Relaxed structures: Fm-3m Mg2Sn(111) on Aea2 Si2CN4(100)

5 cells of Mg2Sn(111) on 3 of Si2CN4(100), with [10-1] along [001]; the film is strained by +1.5% and +1.3% in the plane and −0.5% along its normal. The learned potential PET-MAD placed the film on the substrate, for up to three pairs of terminations. DFT then relaxed up to 6 Å on each side of the interface, with the rest of the substrate held and the rest of the film rigid, and the same atoms of each slab alone.

The strained slab of Fm-3m Mg2Sn(111) alone (60 Mg and 30 Sn atoms), relaxed in r2SCAN+rVV10:
90
Lattice="4.8351 0 0 -2.4176 20.9052 0 0 0 34.56" pbc="T T F"
Mg 1.163 1.322 6.901
Mg 3.581 5.504 6.901
Mg 1.164 9.685 6.901
Mg -1.256 13.864 6.9
Mg 1.163 18.047 6.902
Sn 3.577 2.716 7.512
Sn 1.16 6.897 7.512
Sn -1.258 11.078 7.512
Sn 1.16 15.258 7.513
Sn -1.257 19.44 7.512
Mg 1.163 4.108 8.588
Mg 3.581 8.289 8.589
Mg 1.164 12.469 8.589
Mg -1.255 16.651 8.589
Mg 1.162 20.832 8.588
Mg 3.582 2.717 10.476
Mg 1.164 6.898 10.476
Mg -1.253 11.079 10.476
Mg 1.164 15.261 10.476
Mg -1.254 19.441 10.476
Sn 1.16 4.111 11.475
Sn 3.577 8.292 11.475
Sn 1.16 12.473 11.475
Sn -1.258 16.654 11.475
Sn 1.16 20.835 11.475
Mg 1.159 1.324 12.433
Mg 3.577 5.505 12.433
Mg 1.159 9.686 12.433
Mg -1.258 13.867 12.433
Mg 1.159 18.049 12.433
Mg 1.161 4.111 14.386
Mg 3.579 8.292 14.386
Mg 1.161 12.473 14.386
Mg -1.256 16.654 14.386
Mg 1.161 20.835 14.386
Sn 1.16 1.323 15.345
Sn 3.577 5.505 15.345
Sn 1.16 9.685 15.345
Sn -1.258 13.867 15.345
Sn 1.16 18.048 15.345
Mg 3.577 2.718 16.304
Mg 1.16 6.899 16.304
Mg -1.258 11.08 16.304
Mg 1.159 15.261 16.304
Mg -1.258 19.442 16.304
Mg 1.161 1.323 18.256
Mg 3.579 5.504 18.256
Mg 1.161 9.685 18.256
Mg -1.256 13.866 18.256
Mg 1.161 18.047 18.256
Sn 3.577 2.717 19.216
Sn 1.16 6.898 19.216
Sn -1.258 11.079 19.216
Sn 1.16 15.26 19.216
Sn -1.258 19.441 19.216
Mg 1.159 4.112 20.174
Mg 3.577 8.293 20.174
Mg 1.16 12.474 20.174
Mg -1.258 16.655 20.174
Mg 1.159 20.836 20.174
Mg 3.579 2.717 22.127
Mg 1.161 6.898 22.127
Mg -1.256 11.079 22.127
Mg 1.161 15.26 22.127
Mg -1.256 19.441 22.127
Sn 1.16 4.111 23.087
Sn 3.577 8.292 23.087
Sn 1.16 12.473 23.087
Sn -1.258 16.654 23.087
Sn 1.16 20.835 23.087
Mg 1.163 1.323 24.08
Mg 3.58 5.504 24.08
Mg 1.163 9.685 24.08
Mg -1.255 13.866 24.08
Mg 1.163 18.047 24.08
Mg 1.163 4.108 25.972
Mg 3.581 8.289 25.972
Mg 1.163 12.47 25.972
Mg -1.254 16.651 25.972
Mg 1.163 20.832 25.972
Sn 1.157 1.32 27.052
Sn 3.575 5.501 27.052
Sn 1.157 9.682 27.052
Sn -1.26 13.863 27.052
Sn 1.157 18.044 27.052
Mg 3.575 2.713 27.66
Mg 1.158 6.894 27.66
Mg -1.26 11.075 27.66
Mg 1.158 15.256 27.66
Mg -1.26 19.437 27.66
